Relaxed surfaces of Fe3Al2Si (P-3m1)

Miller indices refer to the conventional cell with roughly a = 4.0 Å, c = 4.9 Å. A slab's termination, or an adsorbate's site, needn't be the most stable one. Unless it was free, the lattice is the bulk crystal's, which may come from another functional.

A (10-12) slab (12 Al, 18 Fe and 6 Si atoms), relaxed in r2SCAN:
36
Lattice="3.9745 0 0 0 8.3166 0 0 0 24.4043" pbc="T T F"
Al 1.987 4.189 6.656
Al 1.987 1.368 7.002
Fe 0 2.903 7.212
Fe 0 5.502 7.233
Si 1.987 6.882 7.194
Fe 0 8.182 7.158
Fe 1.987 0.013 9.141
Fe 1.987 2.882 9.092
Fe 1.987 5.357 9.076
Al 0 1.349 9.186
Al 0 6.917 9.3
Si 0 4.14 9.379
Fe 0 0.008 11.219
Si 1.987 1.329 11.243
Fe 0 2.699 11.159
Fe 0 5.522 11.213
Al 1.987 6.901 11.172
Al 1.987 4.134 11.262
Al 0 4.117 13.142
Al 0 1.35 13.232
Fe 1.987 2.729 13.192
Fe 1.987 5.552 13.245
Si 0 6.922 13.161
Fe 1.987 8.242 13.185
Si 1.987 4.112 15.026
Al 1.987 1.334 15.104
Al 1.987 6.902 15.218
Fe 0 2.894 15.328
Fe 0 5.369 15.313
Fe 0 8.238 15.264
Fe 1.987 0.069 17.245
Si 0 1.368 17.21
Fe 1.987 2.749 17.171
Fe 1.987 5.349 17.195
Al 0 6.884 17.402
Al 0 4.062 17.749

A (10-12) slab with CO2H added as an adsorbate (24 Al, 1 C, 36 Fe, 1 H, 2 O and 12 Si atoms, net moment 3.5 μB), relaxed in r2SCAN with the first 36 atoms held:
76
Lattice="7.949 0 0 0 8.3166 0 0 0 24.4043" pbc="T T F"
Al 1.987 4.189 5.406
Al 5.962 4.189 5.406
Al 1.987 1.368 5.752
Al 5.962 1.368 5.752
Si 1.987 6.882 5.944
Si 5.962 6.882 5.944
Fe 0 8.182 5.908
Fe 3.975 8.182 5.908
Fe 0 2.903 5.962
Fe 3.975 2.903 5.962
Fe 0 5.502 5.983
Fe 3.975 5.502 5.983
Fe 1.987 2.882 7.842
Fe 5.962 2.882 7.842
Fe 1.987 5.357 7.826
Fe 5.962 5.357 7.826
Fe 1.987 0.013 7.891
Fe 5.962 0.013 7.891
Al 0 1.349 7.936
Al 3.975 1.349 7.936
Al 0 6.917 8.05
Al 3.975 6.917 8.05
Si 0 4.14 8.129
Si 3.975 4.14 8.129
Fe 0 2.699 9.909
Fe 3.975 2.699 9.909
Al 1.987 6.901 9.922
Al 5.962 6.901 9.922
Fe 0 0.008 9.969
Fe 3.975 0.008 9.969
Si 1.987 1.329 9.993
Si 5.962 1.329 9.993
Al 1.987 4.134 10.012
Al 5.962 4.134 10.012
Fe 0 5.522 9.963
Fe 3.975 5.522 9.963
Fe 5.968 2.73 11.93
Al 0.005 4.124 11.906
Al 3.97 4.114 11.879
Si 3.975 6.916 11.933
Si 7.946 6.914 11.876
Fe 1.99 8.235 11.937
Fe 5.959 8.242 11.942
Al 0.002 1.347 11.986
Al 3.973 1.355 11.975
Fe 1.983 2.737 11.95
Fe 1.991 5.553 12
Fe 5.956 5.552 12.002
Al 1.955 1.315 13.847
Si 6.009 4.084 13.785
Al 5.992 1.367 13.86
Si 1.936 4.13 13.851
Fe 3.974 0.002 14.031
Fe 0.02 2.855 14.021
Fe 3.953 2.886 14.029
Fe 3.977 5.316 14.02
Fe 0.003 5.573 14.031
Al 2.078 6.898 13.989
Al 5.867 6.912 13.987
Fe 7.946 8.106 14.026
Si 7.9 1.404 15.869
Fe 1.974 2.644 15.928
Fe 5.961 2.82 15.912
Fe 5.977 5.299 15.909
Fe 5.916 0.145 16.012
Si 3.997 1.422 15.962
Fe 2.042 5.482 15.983
Fe 2.005 0.16 16.087
Al 4.045 6.829 16.068
Al 0.098 4.141 16.313
Al 7.831 6.904 16.258
Al 3.902 4.1 16.389
C 1.796 6.265 17.627
O 1.012 7.352 17.714
O 2.267 5.895 18.821
H 1.919 6.514 19.485

A (10-12) slab with CO2H added as an adsorbate (24 Al, 1 C, 36 Fe, 1 H, 2 O and 12 Si atoms, net moment 1.4 μB), relaxed in r2SCAN with the first 36 atoms held:
76
Lattice="7.949 0 0 0 8.3166 0 0 0 24.4043" pbc="T T F"
Al 1.987 4.189 5.406
Al 5.962 4.189 5.406
Al 1.987 1.368 5.752
Al 5.962 1.368 5.752
Si 1.987 6.882 5.944
Si 5.962 6.882 5.944
Fe 0 8.182 5.908
Fe 3.975 8.182 5.908
Fe 0 2.903 5.962
Fe 3.975 2.903 5.962
Fe 0 5.502 5.983
Fe 3.975 5.502 5.983
Fe 1.987 2.882 7.842
Fe 5.962 2.882 7.842
Fe 1.987 5.357 7.826
Fe 5.962 5.357 7.826
Fe 1.987 0.013 7.891
Fe 5.962 0.013 7.891
Al 0 1.349 7.936
Al 3.975 1.349 7.936
Al 0 6.917 8.05
Al 3.975 6.917 8.05
Si 0 4.14 8.129
Si 3.975 4.14 8.129
Fe 0 2.699 9.909
Fe 3.975 2.699 9.909
Al 1.987 6.901 9.922
Al 5.962 6.901 9.922
Fe 0 0.008 9.969
Fe 3.975 0.008 9.969
Si 1.987 1.329 9.993
Si 5.962 1.329 9.993
Al 1.987 4.134 10.012
Al 5.962 4.134 10.012
Fe 0 5.522 9.963
Fe 3.975 5.522 9.963
Fe 5.966 2.729 11.943
Al 0.002 4.125 11.912
Al 3.969 4.115 11.888
Si 3.973 6.922 11.931
Si 7.944 6.916 11.867
Fe 1.988 8.231 11.938
Fe 5.959 8.251 11.926
Al 0 1.352 11.984
Al 3.969 1.354 11.969
Fe 1.98 2.742 11.959
Fe 5.954 5.544 11.983
Fe 1.99 5.562 12.008
Al 1.936 1.313 13.83
Si 5.98 4.109 13.784
Si 1.957 4.165 13.835
Al 6.003 1.331 13.856
Al 5.86 6.906 13.913
Fe 3.975 0.016 14.019
Fe 3.979 5.314 14.033
Fe 7.94 5.515 14.042
Al 2.075 6.881 14.048
Fe 7.947 8.108 13.991
Fe 0.003 2.905 14.112
Fe 3.965 2.861 14.069
Fe 1.997 2.707 15.89
Fe 5.98 2.728 15.924
Fe 6.038 5.411 15.891
Fe 2.021 0.164 16.001
Si 4.018 1.341 16.032
Si 7.946 1.335 15.964
Al 3.942 6.86 16.05
Fe 5.99 8.309 15.986
Fe 1.976 5.276 16.071
Al 0.114 6.875 16.181
Al 4.018 4.122 16.39
Al 7.911 4.003 16.709
C 1.559 5.105 17.949
O 0.654 4.292 18.383
H 2.761 6.396 18.566
O 2.128 5.773 18.953

A (10-12) slab (24 Al, 36 Fe and 12 Si atoms, net moment 1 μB), relaxed in r2SCAN with the first 36 atoms held:
72
Lattice="7.949 0 0 0 8.3166 0 0 0 24.4043" pbc="T T F"
Al 1.987 4.189 5.406
Al 5.962 4.189 5.406
Al 1.987 1.368 5.752
Al 5.962 1.368 5.752
Si 1.987 6.882 5.944
Si 5.962 6.882 5.944
Fe 0 8.182 5.908
Fe 3.975 8.182 5.908
Fe 0 2.903 5.962
Fe 3.975 2.903 5.962
Fe 0 5.502 5.983
Fe 3.975 5.502 5.983
Fe 1.987 2.882 7.842
Fe 5.962 2.882 7.842
Fe 1.987 5.357 7.826
Fe 5.962 5.357 7.826
Fe 1.987 0.013 7.891
Fe 5.962 0.013 7.891
Al 0 1.349 7.936
Al 3.975 1.349 7.936
Al 0 6.917 8.05
Al 3.975 6.917 8.05
Si 0 4.14 8.129
Si 3.975 4.14 8.129
Fe 0 2.699 9.909
Fe 3.975 2.699 9.909
Al 1.987 6.901 9.922
Al 5.962 6.901 9.922
Fe 0 0.008 9.969
Fe 3.975 0.008 9.969
Si 1.987 1.329 9.993
Si 5.962 1.329 9.993
Al 1.987 4.134 10.012
Al 5.962 4.134 10.012
Fe 0 5.522 9.963
Fe 3.975 5.522 9.963
Fe 1.982 2.73 11.937
Fe 5.967 2.731 11.935
Al 3.975 4.113 11.891
Al 7.948 4.124 11.907
Si 3.977 6.922 11.93
Si 7.946 6.913 11.87
Fe 1.99 8.242 11.936
Fe 5.958 8.246 11.943
Al 3.975 1.355 11.975
Al 7.948 1.351 11.982
Fe 5.954 5.546 12.007
Fe 1.995 5.555 11.995
Al 1.944 1.339 13.843
Si 1.946 4.119 13.779
Si 5.999 4.079 13.81
Al 6 1.364 13.865
Fe 3.973 0.026 14.045
Fe 7.946 5.545 14.041
Al 2.091 6.902 13.974
Al 5.853 6.902 13.965
Fe 7.946 8.104 14.008
Fe 0.023 2.872 14.058
Fe 3.952 2.868 14.06
Fe 3.973 5.297 14.068
Fe 1.985 2.745 15.921
Fe 5.961 2.786 15.9
Fe 1.962 5.337 15.933
Fe 5.984 5.373 15.938
Fe 2.003 0.112 15.989
Fe 5.95 0.065 16.001
Si 4.005 1.414 16.029
Si 7.919 1.393 15.959
Al 3.959 6.862 16.124
Al 0.02 6.911 16.241
Al 7.93 4.043 16.505
Al 3.989 4.081 16.491

A (10-12) slab with CO2H added as an adsorbate (24 Al, 1 C, 36 Fe, 1 H, 2 O and 12 Si atoms, net moment 1.3 μB), relaxed in r2SCAN with the first 36 atoms held:
76
Lattice="7.949 0 0 0 8.3166 0 0 0 24.4043" pbc="T T F"
Al 1.987 4.189 5.406
Al 5.962 4.189 5.406
Al 1.987 1.368 5.752
Al 5.962 1.368 5.752
Si 1.987 6.882 5.944
Si 5.962 6.882 5.944
Fe 0 8.182 5.908
Fe 3.975 8.182 5.908
Fe 0 2.903 5.962
Fe 3.975 2.903 5.962
Fe 0 5.502 5.983
Fe 3.975 5.502 5.983
Fe 1.987 2.882 7.842
Fe 5.962 2.882 7.842
Fe 1.987 5.357 7.826
Fe 5.962 5.357 7.826
Fe 1.987 0.013 7.891
Fe 5.962 0.013 7.891
Al 0 1.349 7.936
Al 3.975 1.349 7.936
Al 0 6.917 8.05
Al 3.975 6.917 8.05
Si 0 4.14 8.129
Si 3.975 4.14 8.129
Fe 0 2.699 9.909
Fe 3.975 2.699 9.909
Al 1.987 6.901 9.922
Al 5.962 6.901 9.922
Fe 0 0.008 9.969
Fe 3.975 0.008 9.969
Si 1.987 1.329 9.993
Si 5.962 1.329 9.993
Al 1.987 4.134 10.012
Al 5.962 4.134 10.012
Fe 0 5.522 9.963
Fe 3.975 5.522 9.963
Fe 1.995 2.718 11.936
Fe 5.953 2.727 11.926
Al 0.002 4.11 11.877
Al 3.973 4.124 11.898
Si 3.977 6.913 11.888
Si 7.948 6.922 11.931
Fe 5.961 8.247 11.944
Al 3.97 1.342 12.003
Al 0.002 1.352 11.98
Fe 5.967 5.549 11.998
Fe 1.983 5.56 11.99
Fe 1.987 8.248 11.95
Si 2.012 4.104 13.749
Si 5.934 4.077 13.78
Al 2.035 1.336 13.91
Al 5.918 1.373 13.86
Fe 0.018 2.879 14.019
Fe 3.954 2.893 14.035
Fe 0.001 5.32 14.019
Al 1.882 6.928 13.966
Al 6.072 6.912 13.955
Fe 0.002 0.029 14.061
Fe 3.974 5.537 14.081
Fe 3.98 8.076 14.116
Fe 2.035 5.346 15.838
Si 3.97 1.428 15.904
Fe 1.986 2.825 15.922
Fe 5.953 2.807 15.884
Fe 5.904 5.35 15.868
Fe 6.017 0.119 16.004
Si 7.944 1.508 15.951
Al 7.916 6.792 16.073
Fe 1.927 0.05 16.172
Al 7.932 4.114 16.443
Al 3.985 4.041 16.519
Al 4.018 6.892 16.522
O 1.976 0.025 18.184
O 3.851 7.133 18.369
C 2.874 7.788 18.849
H 2.822 7.859 19.941
